Relaxed structures from a DFT study of Ag on Si's site in SiC (P63mc)

They can include metastable forms and reference structures, such as a clean host or a free molecule. Learned potentials proposed many of the starting structures, and made any amorphous part.

The perfect supercell (200 C and 200 Si atoms), relaxed in r2SCAN:
400
Lattice="15.3893 0 0 -7.6947 13.3275 0 0 0 20.1545" pbc="T T T"
Si 0 0 0
Si 3.078 0 0
Si 6.155 0 0
Si 9.233 0 0
Si 12.311 0 0
Si -1.539 2.666 -0.001
Si 1.539 2.666 0
Si 4.617 2.666 0
Si 7.694 2.666 0
Si 10.772 2.666 -0.001
Si -3.078 5.331 -0.001
Si 0 5.331 -0.001
Si 3.078 5.331 0
Si 6.155 5.331 -0.001
Si 9.233 5.331 0
Si -4.617 7.997 -0.001
Si -1.539 7.997 -0.001
Si 1.539 7.997 -0.001
Si 4.617 7.997 -0.001
Si 7.694 7.997 -0.001
Si -6.156 10.662 -0.001
Si -3.078 10.662 0
Si 0 10.662 -0.001
Si 3.078 10.662 -0.001
Si 6.155 10.662 0
C 0 0 1.889
C 3.078 0 1.889
C 6.155 0 1.889
C 9.233 0 1.889
C 12.311 0 1.889
C -1.539 2.666 1.889
C 1.539 2.666 1.889
C 4.617 2.666 1.889
C 7.694 2.666 1.889
C 10.772 2.666 1.889
C -3.078 5.331 1.889
C 0 5.331 1.889
C 3.078 5.331 1.889
C 6.155 5.331 1.889
C 9.233 5.331 1.889
C -4.617 7.997 1.889
C -1.539 7.997 1.889
C 1.539 7.997 1.889
C 4.617 7.997 1.889
C 7.694 7.997 1.889
C -6.156 10.662 1.889
C -3.078 10.662 1.889
C 0 10.662 1.889
C 3.078 10.662 1.889
C 6.155 10.662 1.889
Si 0 1.777 2.519
Si 3.078 1.777 2.519
Si 6.155 1.777 2.519
Si 9.233 1.777 2.519
Si 12.311 1.777 2.519
Si -1.539 4.443 2.519
Si 1.539 4.443 2.519
Si 4.617 4.443 2.519
Si 7.694 4.443 2.519
Si 10.772 4.443 2.519
Si -3.078 7.108 2.519
Si 0 7.108 2.519
Si 3.078 7.108 2.519
Si 6.155 7.108 2.519
Si 9.233 7.108 2.519
Si -4.617 9.774 2.519
Si -1.539 9.774 2.519
Si 1.539 9.774 2.519
Si 4.617 9.774 2.519
Si 7.694 9.774 2.519
Si -6.156 12.439 2.519
Si -3.078 12.439 2.519
Si 0 12.439 2.519
Si 3.078 12.439 2.519
Si 6.155 12.439 2.519
C 0 1.777 4.415
C 3.078 1.777 4.415
C 6.155 1.777 4.415
C 9.233 1.777 4.415
C 12.311 1.777 4.415
C -1.539 4.443 4.415
C 1.539 4.443 4.415
C 4.616 4.443 4.415
C 7.694 4.443 4.415
C 10.772 4.443 4.415
C -3.078 7.108 4.415
C 0 7.108 4.415
C 3.078 7.108 4.415
C 6.155 7.108 4.415
C 9.233 7.108 4.415
C -4.617 9.774 4.415
C -1.539 9.774 4.415
C 1.539 9.774 4.415
C 4.616 9.774 4.415
C 7.694 9.774 4.415
C -6.156 12.439 4.415
C -3.078 12.439 4.415
C 0 12.439 4.415
C 3.078 12.439 4.415
C 6.155 12.439 4.415
Si 0 0 5.038
Si 3.078 0 5.038
Si 6.155 0 5.038
Si 9.233 0 5.038
Si 12.311 0 5.038
Si -1.539 2.666 5.038
Si 1.539 2.666 5.038
Si 4.616 2.666 5.038
Si 7.694 2.666 5.038
Si 10.772 2.666 5.038
Si -3.078 5.331 5.038
Si 0 5.331 5.038
Si 3.078 5.331 5.038
Si 6.155 5.331 5.038
Si 9.233 5.331 5.038
Si -4.617 7.997 5.038
Si -1.539 7.997 5.038
Si 1.539 7.997 5.038
Si 4.616 7.997 5.038
Si 7.694 7.997 5.038
Si -6.156 10.662 5.038
Si -3.078 10.662 5.038
Si 0 10.662 5.038
Si 3.078 10.662 5.038
Si 6.155 10.662 5.038
C 0 0 6.928
C 3.078 0 6.928
C 6.155 0 6.928
C 9.233 0 6.928
C 12.311 0 6.928
C -1.539 2.666 6.928
C 1.539 2.666 6.928
C 4.616 2.666 6.928
C 7.694 2.666 6.928
C 10.772 2.666 6.928
C -3.078 5.331 6.928
C 0 5.331 6.928
C 3.078 5.331 6.928
C 6.155 5.331 6.928
C 9.233 5.331 6.928
C -4.617 7.997 6.928
C -1.539 7.997 6.928
C 1.539 7.997 6.928
C 4.616 7.997 6.928
C 7.694 7.997 6.928
C -6.156 10.662 6.928
C -3.078 10.662 6.928
C 0 10.662 6.928
C 3.078 10.662 6.928
C 6.155 10.662 6.928
Si 1.539 0.889 7.558
Si 4.616 0.889 7.558
Si 7.694 0.889 7.558
Si 10.772 0.889 7.558
Si 13.85 0.889 7.558
Si 0 3.554 7.558
Si 3.078 3.554 7.558
Si 6.155 3.554 7.558
Si 9.233 3.554 7.558
Si 12.311 3.554 7.558
Si -1.539 6.22 7.558
Si 1.539 6.22 7.558
Si 4.616 6.22 7.558
Si 7.694 6.22 7.558
Si 10.772 6.22 7.558
Si -3.078 8.885 7.558
Si 0 8.885 7.558
Si 3.078 8.885 7.558
Si 6.155 8.885 7.558
Si 9.233 8.885 7.558
Si -4.617 11.551 7.558
Si -1.539 11.551 7.558
Si 1.539 11.551 7.558
Si 4.616 11.551 7.558
Si 7.694 11.551 7.558
C 1.539 0.889 9.454
C 4.617 0.889 9.454
C 7.694 0.889 9.454
C 10.772 0.889 9.454
C 13.85 0.889 9.454
C 0 3.554 9.454
C 3.078 3.554 9.454
C 6.155 3.554 9.454
C 9.233 3.554 9.454
C 12.311 3.554 9.454
C -1.539 6.22 9.454
C 1.539 6.22 9.454
C 4.616 6.22 9.454
C 7.694 6.22 9.454
C 10.772 6.22 9.454
C -3.078 8.885 9.454
C 0 8.885 9.454
C 3.078 8.885 9.454
C 6.155 8.885 9.454
C 9.233 8.885 9.454
C -4.617 11.551 9.454
C -1.539 11.551 9.454
C 1.539 11.551 9.454
C 4.617 11.551 9.454
C 7.694 11.551 9.454
Si 0 0 10.077
Si 3.078 0 10.077
Si 6.155 0 10.077
Si 9.233 0 10.077
Si 12.311 0 10.077
Si -1.539 2.666 10.077
Si 1.539 2.666 10.077
Si 4.616 2.666 10.077
Si 7.694 2.666 10.077
Si 10.772 2.666 10.077
Si -3.078 5.331 10.077
Si 0 5.331 10.077
Si 3.078 5.331 10.077
Si 6.155 5.331 10.077
Si 9.233 5.331 10.077
Si -4.617 7.997 10.077
Si -1.539 7.997 10.077
Si 1.539 7.997 10.077
Si 4.616 7.997 10.077
Si 7.694 7.997 10.077
Si -6.156 10.662 10.077
Si -3.078 10.662 10.077
Si 0 10.662 10.077
Si 3.078 10.662 10.077
Si 6.155 10.662 10.077
C 0 0 11.966
C 3.078 0 11.966
C 6.155 0 11.966
C 9.233 0 11.966
C 12.311 0 11.966
C -1.539 2.666 11.966
C 1.539 2.666 11.966
C 4.616 2.666 11.966
C 7.694 2.666 11.966
C 10.772 2.666 11.966
C -3.078 5.331 11.966
C 0 5.331 11.966
C 3.078 5.331 11.966
C 6.155 5.331 11.966
C 9.233 5.331 11.966
C -4.617 7.997 11.966
C -1.539 7.997 11.966
C 1.539 7.997 11.966
C 4.617 7.997 11.966
C 7.694 7.997 11.966
C -6.156 10.662 11.966
C -3.078 10.662 11.966
C 0 10.662 11.966
C 3.078 10.662 11.966
C 6.155 10.662 11.966
Si 0 1.777 12.597
Si 3.078 1.777 12.597
Si 6.155 1.777 12.597
Si 9.233 1.777 12.597
Si 12.311 1.777 12.597
Si -1.539 4.443 12.597
Si 1.539 4.443 12.597
Si 4.616 4.443 12.597
Si 7.694 4.443 12.597
Si 10.772 4.443 12.597
Si -3.078 7.108 12.597
Si 0 7.108 12.597
Si 3.078 7.108 12.597
Si 6.155 7.108 12.597
Si 9.233 7.108 12.597
Si -4.617 9.774 12.597
Si -1.539 9.774 12.597
Si 1.539 9.774 12.597
Si 4.617 9.774 12.597
Si 7.694 9.774 12.597
Si -6.156 12.439 12.597
Si -3.078 12.439 12.597
Si 0 12.439 12.597
Si 3.078 12.439 12.597
Si 6.155 12.439 12.597
C 0 1.777 14.492
C 3.078 1.777 14.492
C 6.155 1.777 14.492
C 9.233 1.777 14.492
C 12.311 1.777 14.492
C -1.539 4.443 14.492
C 1.539 4.443 14.492
C 4.617 4.443 14.492
C 7.694 4.443 14.492
C 10.772 4.443 14.492
C -3.078 7.108 14.492
C 0 7.108 14.492
C 3.078 7.108 14.492
C 6.155 7.108 14.492
C 9.233 7.108 14.492
C -4.617 9.774 14.492
C -1.539 9.774 14.492
C 1.539 9.774 14.492
C 4.617 9.774 14.492
C 7.694 9.774 14.492
C -6.156 12.439 14.492
C -3.078 12.439 14.492
C 0 12.439 14.492
C 3.078 12.439 14.492
C 6.156 12.439 14.492
Si 0 0 15.115
Si 3.078 0 15.115
Si 6.156 0 15.115
Si 9.233 0 15.115
Si 12.311 0 15.115
Si -1.539 2.666 15.115
Si 1.539 2.666 15.115
Si 4.617 2.666 15.115
Si 7.694 2.666 15.115
Si 10.772 2.666 15.115
Si -3.078 5.331 15.115
Si 0 5.331 15.115
Si 3.078 5.331 15.115
Si 6.155 5.331 15.115
Si 9.233 5.331 15.115
Si -4.617 7.997 15.115
Si -1.539 7.997 15.115
Si 1.539 7.997 15.115
Si 4.617 7.997 15.115
Si 7.694 7.997 15.115
Si -6.156 10.662 15.115
Si -3.078 10.662 15.115
Si 0 10.662 15.115
Si 3.078 10.662 15.115
Si 6.155 10.662 15.115
C 0 0 17.005
C 3.078 0 17.005
C 6.156 0 17.005
C 9.233 0 17.005
C 12.311 0 17.005
C -1.539 2.666 17.005
C 1.539 2.666 17.005
C 4.617 2.666 17.005
C 7.694 2.666 17.005
C 10.772 2.666 17.005
C -3.078 5.331 17.005
C 0 5.331 17.005
C 3.078 5.331 17.005
C 6.155 5.331 17.005
C 9.233 5.331 17.005
C -4.617 7.997 17.005
C -1.539 7.997 17.005
C 1.539 7.997 17.005
C 4.617 7.997 17.005
C 7.694 7.997 17.005
C -6.156 10.662 17.005
C -3.078 10.662 17.005
C 0 10.662 17.005
C 3.078 10.662 17.005
C 6.155 10.662 17.005
Si 1.539 0.889 17.635
Si 4.617 0.889 17.635
Si 7.694 0.889 17.635
Si 10.772 0.889 17.635
Si 13.85 0.889 17.635
Si 0 3.554 17.635
Si 3.078 3.554 17.635
Si 6.155 3.554 17.635
Si 9.233 3.554 17.635
Si 12.311 3.554 17.635
Si -1.539 6.22 17.635
Si 1.539 6.22 17.635
Si 4.617 6.22 17.635
Si 7.694 6.22 17.635
Si 10.772 6.22 17.635
Si -3.078 8.885 17.635
Si 0 8.885 17.635
Si 3.078 8.885 17.635
Si 6.155 8.885 17.635
Si 9.233 8.885 17.635
Si -4.617 11.551 17.635
Si -1.539 11.551 17.635
Si 1.539 11.551 17.635
Si 4.617 11.551 17.635
Si 7.694 11.551 17.635
C 1.539 0.889 19.531
C 4.617 0.889 19.531
C 7.694 0.889 19.531
C 10.772 0.889 19.531
C 13.85 0.889 19.531
C 0 3.554 19.531
C 3.078 3.554 19.531
C 6.155 3.554 19.531
C 9.233 3.554 19.531
C 12.311 3.554 19.531
C -1.539 6.22 19.531
C 1.539 6.22 19.531
C 4.617 6.22 19.531
C 7.694 6.22 19.531
C 10.772 6.22 19.531
C -3.078 8.885 19.531
C 0 8.885 19.531
C 3.078 8.885 19.531
C 6.155 8.885 19.531
C 9.233 8.885 19.531
C -4.617 11.551 19.531
C -1.539 11.551 19.531
C 1.539 11.551 19.531
C 4.617 11.551 19.531
C 7.694 11.551 19.531

A periodic cell (1 Ag, 200 C and 199 Si atoms, charge +1, net moment 2 μB), relaxed in r2SCAN:
400
Lattice="15.3893 0 0 -7.6947 13.3275 0 0 0 20.1545" pbc="T T T"
Si 7.694 7.997 -0.002
C 0 -0.001 1.886
C 6.156 -0.001 1.885
C 9.232 -0.001 1.885
C 1.541 2.664 1.883
C 4.621 2.667 1.881
C 7.694 2.666 1.886
C 10.767 2.667 1.881
C 13.848 2.664 1.883
C 0 5.331 1.883
C 3.08 5.332 1.885
C 6.156 5.332 1.888
C 9.232 5.332 1.888
C 12.308 5.332 1.885
C -4.618 7.997 1.888
C -1.542 7.998 1.883
C 1.542 7.998 1.883
C 4.618 7.997 1.888
C 7.694 7.997 1.889
C -6.156 10.662 1.889
C -3.078 10.661 1.886
C 0 10.661 1.886
C 3.078 10.661 1.886
C 6.156 10.662 1.889
C -4.616 13.323 1.881
C 4.615 13.323 1.881
Si 0 1.774 2.508
Si 3.087 1.772 2.497
Si 6.158 1.776 2.512
Si 9.231 1.776 2.512
Si 12.301 1.772 2.497
Si -1.545 4.443 2.503
Si 1.544 4.443 2.503
Si 4.619 4.442 2.514
Si 7.694 4.442 2.516
Si 10.77 4.442 2.514
Si -3.081 7.108 2.514
Si 0 7.114 2.497
Si 3.08 7.108 2.514
Si 6.156 7.108 2.517
Si 9.232 7.108 2.517
Si -4.618 9.774 2.516
Si -1.539 9.775 2.513
Si 1.539 9.775 2.513
Si 4.617 9.773 2.516
Si 7.694 9.773 2.518
Si -6.156 12.438 2.514
Si -3.076 12.437 2.512
Si 0 12.438 2.514
Si 3.076 12.437 2.512
Si 6.155 12.438 2.515
C 0 1.778 4.409
C 3.099 1.765 4.386
C 6.16 1.774 4.409
C 9.229 1.774 4.409
C 12.289 1.765 4.386
C -1.545 4.443 4.404
C 1.545 4.443 4.404
C 4.618 4.441 4.413
C 7.694 4.442 4.414
C 10.771 4.441 4.413
C -3.08 7.108 4.413
C 0 7.127 4.393
C 3.079 7.108 4.413
C 6.156 7.108 4.415
C 9.233 7.108 4.415
C -4.618 9.774 4.414
C -1.539 9.775 4.411
C 1.539 9.775 4.411
C 4.617 9.774 4.414
C 7.694 9.775 4.415
C -6.156 12.441 4.414
C -3.075 12.435 4.41
C 0 12.437 4.412
C 3.074 12.435 4.41
C 6.155 12.441 4.414
Si 0 0.001 5.034
Si 1.557 2.657 4.991
Si 4.626 2.663 5.03
Si 7.694 2.665 5.034
Si 10.763 2.663 5.03
Si 13.831 2.657 4.991
Si 0 5.334 4.981
Si 3.083 5.332 5.033
Si 6.158 5.332 5.037
Si 9.231 5.332 5.037
Si 12.306 5.332 5.033
Si -1.544 8 5.028
Si 1.543 7.999 5.028
Si 4.62 7.998 5.036
Si 7.694 7.998 5.037
Si 10.769 7.998 5.036
Si -6.157 10.662 5.036
Si -3.079 10.661 5.033
Si 0 10.661 5.035
Si 3.079 10.661 5.033
Si 6.156 10.662 5.036
Si -4.612 13.323 5.027
Si -1.538 13.325 5.035
Si 1.537 13.325 5.035
Si 4.612 13.323 5.027
C 1.755 2.567 6.834
C 13.633 2.567 6.834
C 0 5.548 6.836
C 0 0.004 6.929
C 4.653 2.661 6.923
C 7.694 2.663 6.925
C 10.735 2.661 6.923
C 3.088 5.333 6.928
C 6.16 5.333 6.928
C 9.229 5.333 6.928
C 12.3 5.333 6.928
C -1.544 8.016 6.921
C 1.543 8.016 6.921
C 4.621 7.999 6.928
C 7.694 7.999 6.928
C 10.768 7.999 6.928
C -6.157 10.663 6.928
C -3.075 10.663 6.924
C 0 10.662 6.926
C 3.074 10.663 6.924
C 6.156 10.663 6.928
C -4.597 13.314 6.921
C -1.535 13.324 6.925
C 1.534 13.324 6.925
C 4.597 13.314 6.921
Ag 0 3.542 7.546
Si 1.55 0.86 7.57
Si 4.629 0.887 7.56
Si 7.694 0.887 7.559
Si 10.76 0.887 7.56
Si 13.839 0.86 7.57
Si 3.128 3.56 7.568
Si 6.172 3.559 7.562
Si 9.217 3.559 7.562
Si 12.26 3.56 7.568
Si -1.576 6.235 7.576
Si 1.575 6.235 7.576
Si 4.629 6.225 7.562
Si 7.694 6.225 7.56
Si 10.76 6.225 7.562
Si -3.092 8.89 7.565
Si 0 8.891 7.564
Si 3.092 8.89 7.565
Si 6.159 8.887 7.561
Si 9.229 8.887 7.561
Si -4.618 11.54 7.564
Si 4.617 11.54 7.564
Si 7.694 11.548 7.561
Si -1.537 11.551 7.56
Si 1.537 11.551 7.56
C 1.543 0.889 9.458
C 4.619 0.889 9.455
C 7.694 0.889 9.454
C 10.77 0.889 9.455
C 13.846 0.889 9.458
C 3.086 3.554 9.458
C 6.159 3.556 9.456
C 9.23 3.556 9.456
C 12.302 3.554 9.458
C -1.541 6.222 9.46
C 1.54 6.222 9.46
C 4.618 6.221 9.456
C 7.694 6.222 9.455
C 10.77 6.221 9.456
C -3.08 8.886 9.456
C 0 8.885 9.456
C 3.08 8.886 9.456
C 6.156 8.887 9.455
C 9.233 8.887 9.455
C -4.617 11.55 9.455
C 4.616 11.55 9.455
C -1.539 11.55 9.454
C 1.538 11.55 9.454
C 7.694 11.553 9.456
C 0 3.556 9.698
Si 0 0 10.085
Si 6.158 -0.001 10.08
Si 9.231 -0.001 10.08
Si 1.568 2.655 10.109
Si 4.626 2.664 10.084
Si 7.694 2.665 10.082
Si 10.763 2.664 10.084
Si 13.82 2.655 10.109
Si 3.084 5.332 10.086
Si 6.158 5.332 10.082
Si 9.231 5.332 10.082
Si 12.305 5.332 10.086
Si 0 5.36 10.116
Si -1.541 8.004 10.085
Si 1.54 8.004 10.085
Si 4.62 7.998 10.083
Si 7.694 7.998 10.081
Si 10.769 7.998 10.083
Si -6.157 10.662 10.082
Si -3.077 10.664 10.082
Si 0 10.664 10.081
Si 3.077 10.664 10.082
Si 6.156 10.662 10.082
Si -4.611 13.325 10.083
Si 4.61 13.325 10.083
C 0 0.002 11.97
C 3.08 -0.001 11.969
C 6.156 0 11.968
C 9.233 0 11.968
C 12.309 -0.001 11.969
C 1.551 2.661 11.995
C 4.62 2.665 11.97
C 7.694 2.666 11.969
C 10.769 2.665 11.97
C 13.838 2.661 11.995
C -3.079 5.332 11.971
C 0 5.346 11.998
C 3.078 5.332 11.971
C 6.156 5.332 11.968
C 9.233 5.332 11.968
C -4.618 7.997 11.969
C -1.54 7.999 11.97
C 1.539 7.999 11.97
C 4.617 7.997 11.969
C 7.694 7.998 11.968
C -6.156 10.663 11.968
C -3.078 10.663 11.968
C 0 10.663 11.968
C 3.078 10.663 11.968
C 6.156 10.663 11.968
Si 0 1.775 12.609
Si 3.089 1.772 12.612
Si 6.158 1.776 12.601
Si 9.231 1.776 12.601
Si 12.3 1.772 12.612
Si -1.543 4.445 12.61
Si 1.542 4.445 12.61
Si 4.619 4.443 12.602
Si 7.694 4.443 12.6
Si 10.769 4.443 12.602
Si -3.08 7.11 12.602
Si 0 7.122 12.614
Si 3.079 7.11 12.602
Si 6.156 7.109 12.6
Si 9.232 7.109 12.6
Si -4.618 9.775 12.6
Si -1.54 9.777 12.601
Si 1.539 9.777 12.601
Si 4.617 9.775 12.6
Si 7.694 9.774 12.6
Si -6.155 12.439 12.601
Si -3.076 12.438 12.601
Si 0 12.439 12.6
Si 3.076 12.438 12.601
Si 6.154 12.439 12.601
C 0 1.777 14.499
C 3.082 1.775 14.502
C 6.156 1.777 14.494
C 9.232 1.777 14.494
C 12.307 1.775 14.502
C -1.54 4.444 14.5
C 1.54 4.444 14.5
C 4.617 4.443 14.495
C 7.694 4.443 14.494
C 10.772 4.443 14.495
C -3.078 7.109 14.495
C 0 7.114 14.503
C 3.078 7.109 14.495
C 6.156 7.109 14.494
C 9.233 7.109 14.494
C -4.617 9.774 14.493
C -1.54 9.775 14.494
C 1.539 9.775 14.494
C 4.617 9.774 14.493
C 7.694 9.774 14.493
C -6.156 12.44 14.494
C -3.078 12.439 14.494
C 0 12.439 14.493
C 3.077 12.439 14.494
C 6.155 12.44 14.494
Si 0 -0.001 15.119
Si 6.156 0 15.117
Si 9.233 0 15.117
Si 1.54 2.665 15.12
Si 4.619 2.666 15.12
Si 7.694 2.666 15.117
Si 10.769 2.666 15.12
Si 13.848 2.665 15.12
Si -3.08 5.332 15.12
Si 0 5.333 15.121
Si 3.079 5.332 15.12
Si 6.156 5.332 15.117
Si 9.232 5.332 15.117
Si -4.618 7.997 15.117
Si -1.541 7.999 15.121
Si 1.54 7.999 15.121
Si 4.617 7.997 15.117
Si 7.694 7.997 15.117
Si -6.156 10.662 15.117
Si -3.078 10.662 15.117
Si 0 10.663 15.117
Si 3.078 10.662 15.117
Si 6.156 10.662 15.117
Si -4.616 13.326 15.12
Si 4.615 13.326 15.12
C 0 -0.001 17.006
C 3.078 -0.001 17.007
C 6.156 0 17.005
C 9.233 0 17.005
C 12.311 -0.001 17.007
C -1.54 2.665 17.007
C 1.539 2.665 17.007
C 4.618 2.666 17.007
C 7.694 2.666 17.005
C 10.771 2.666 17.007
C -3.079 5.332 17.006
C 0 5.332 17.007
C 3.079 5.332 17.006
C 6.156 5.332 17.005
C 9.233 5.332 17.005
C -4.618 7.997 17.005
C -1.54 7.997 17.007
C 1.54 7.997 17.007
C 4.617 7.997 17.005
C 7.694 7.997 17.005
C -6.156 10.662 17.005
C -3.078 10.662 17.005
C 0 10.662 17.005
C 3.078 10.662 17.005
C 6.156 10.662 17.005
Si 1.539 0.888 17.634
Si 4.617 0.888 17.634
Si 7.694 0.889 17.634
Si 10.771 0.888 17.634
Si 13.85 0.887 17.634
Si 0 3.554 17.634
Si 3.079 3.554 17.634
Si 6.157 3.555 17.634
Si 9.232 3.555 17.634
Si 12.31 3.554 17.634
Si -1.54 6.22 17.634
Si 1.54 6.22 17.634
Si 4.618 6.22 17.635
Si 7.694 6.22 17.635
Si 10.771 6.22 17.635
Si -3.08 8.886 17.635
Si 0 8.886 17.635
Si 3.079 8.886 17.635
Si 6.156 8.885 17.635
Si 9.233 8.885 17.635
Si -4.617 11.549 17.634
Si 4.617 11.549 17.634
Si 7.694 11.55 17.635
Si -1.539 11.55 17.634
Si 1.539 11.55 17.634
C 1.539 0.887 19.529
C 4.617 0.888 19.529
C 7.694 0.889 19.529
C 10.772 0.888 19.529
C 13.85 0.887 19.529
C 0 3.553 19.529
C 3.078 3.554 19.529
C 6.157 3.555 19.529
C 9.232 3.555 19.529
C 12.31 3.554 19.529
C -1.54 6.219 19.53
C 1.539 6.219 19.53
C 4.618 6.22 19.53
C 7.694 6.22 19.531
C 10.771 6.22 19.53
C -3.08 8.885 19.53
C 0 8.885 19.53
C 3.079 8.885 19.53
C 6.156 8.885 19.531
C 9.233 8.885 19.531
C -4.617 11.548 19.529
C -1.539 11.55 19.53
C 1.539 11.55 19.53
C 4.617 11.548 19.529
C 7.694 11.55 19.531
Si 6.156 0 20.15
Si 9.233 0 20.15
Si 1.539 2.665 20.147
Si 4.619 2.666 20.147
Si 10.769 2.666 20.147
Si 13.849 2.665 20.147
Si 0 5.331 20.146
Si 3.08 5.331 20.148
Si 12.309 5.332 20.148
Si -1.541 7.997 20.147
Si 1.54 7.997 20.147
Si 0 10.662 20.15
Si -7.695 13.326 20.15
Si -4.616 13.325 20.147
Si 4.616 13.325 20.147
Si 7.694 2.666 20.15
Si 6.156 5.332 20.152
Si 9.232 5.332 20.152
Si -4.618 7.997 20.152
Si 4.618 7.997 20.152
Si -6.156 10.661 20.152
Si -3.078 10.661 20.15
Si 3.078 10.661 20.15
Si 6.156 10.661 20.152
